Relaxed crystal structures

TlGeBrCl2 (Cm), relaxed in r2SCAN+rVV10:
{"group": "Cm", "cell": {"a": 7.687, "b": 7.264, "c": 5.582, "beta": 95.66}, "sites": [["Tl", "2a", 0, 0, 0], ["Ge", "2a", 0.4695, 0, 0.5854], ["Br", "2a", 0.443, 0, 0.1202], ["Cl", "4b", 0.1798, 0.2604, 0.6268]]}

GeBr2 (P-3), relaxed in r2SCAN+rVV10:
{"group": "P-3", "cell": {"a": 7.07, "c": 6.266}, "sites": [["Ge", "1a", 0, 0, 0], ["Ge", "2d", "1/3", "2/3", 0.0222], ["Br", "6g", 0.3006, 0.9523, 0.2566]]}

GeCl2 (P-3), relaxed in r2SCAN+rVV10:
{"group": "P-3", "cell": {"a": 7.009, "c": 5.534}, "sites": [["Ge", "1a", 0, 0, 0], ["Ge", "2d", "1/3", "2/3", 0.0002], ["Cl", "6g", 0.2727, 0.9102, 0.253]]}

Ge3Br2Cl4 (P-1), relaxed in r2SCAN+rVV10:
{"group": "P-1", "cell": {"a": 7.113, "b": 6.953, "c": 5.839, "alpha": 89.22, "beta": 89.52, "gamma": 119.36}, "sites": [["Ge", "1a", 0, 0, 0], ["Ge", "2i", 0.3285, 0.6694, 0.0102], ["Cl", "2i", 0.265, 0.9122, 0.2484], ["Cl", "2i", 0.0767, 0.3589, 0.2398], ["Br", "2i", 0.6379, 0.719, 0.2703]]}

Ge3Br4Cl2 (P-1), relaxed in r2SCAN+rVV10:
{"group": "P-1", "cell": {"a": 7.032, "b": 7.192, "c": 6.073, "alpha": 92.03, "beta": 90.54, "gamma": 120.82}, "sites": [["Ge", "1a", 0, 0, 0], ["Ge", "2i", 0.3359, 0.6637, 0.0169], ["Br", "2i", 0.2986, 0.9429, 0.2593], ["Br", "2i", 0.0769, 0.3589, 0.269], ["Cl", "2i", 0.6531, 0.7253, 0.2345]]}

GeCl2 (R-3), relaxed in r2SCAN+rVV10:
{"group": "R-3", "cell": {"a": 6.94, "c": 17.979}, "sites": [["Ge", "3a", 0, 0, 0], ["Ge", "6c", 0, 0, 0.3393], ["Cl", "18f", 0.2724, 0.9163, 0.0815]]}

TlCl (Fm-3m), relaxed in r2SCAN:
{"group": "Fm-3m", "cell": {"a": 6.436}, "sites": [["Tl", "4a", 0, 0, 0], ["Cl", "4b", 0.5, 0.5, 0.5]]}

Tl2BrCl (Fm-3m), relaxed in r2SCAN+rVV10:
{"group": "Fm-3m", "cell": {"a": 7.747}, "sites": [["Tl", "8c", 0.25, 0.25, 0.25], ["Cl", "4a", 0, 0, 0], ["Br", "4b", 0.5, 0.5, 0.5]]}

GeBr2 (P-3m1), relaxed in r2SCAN:
{"group": "P-3m1", "cell": {"a": 4.025, "c": 6.583}, "sites": [["Ge", "1a", 0, 0, 0], ["Br", "2d", "1/3", "2/3", 0.2438]]}
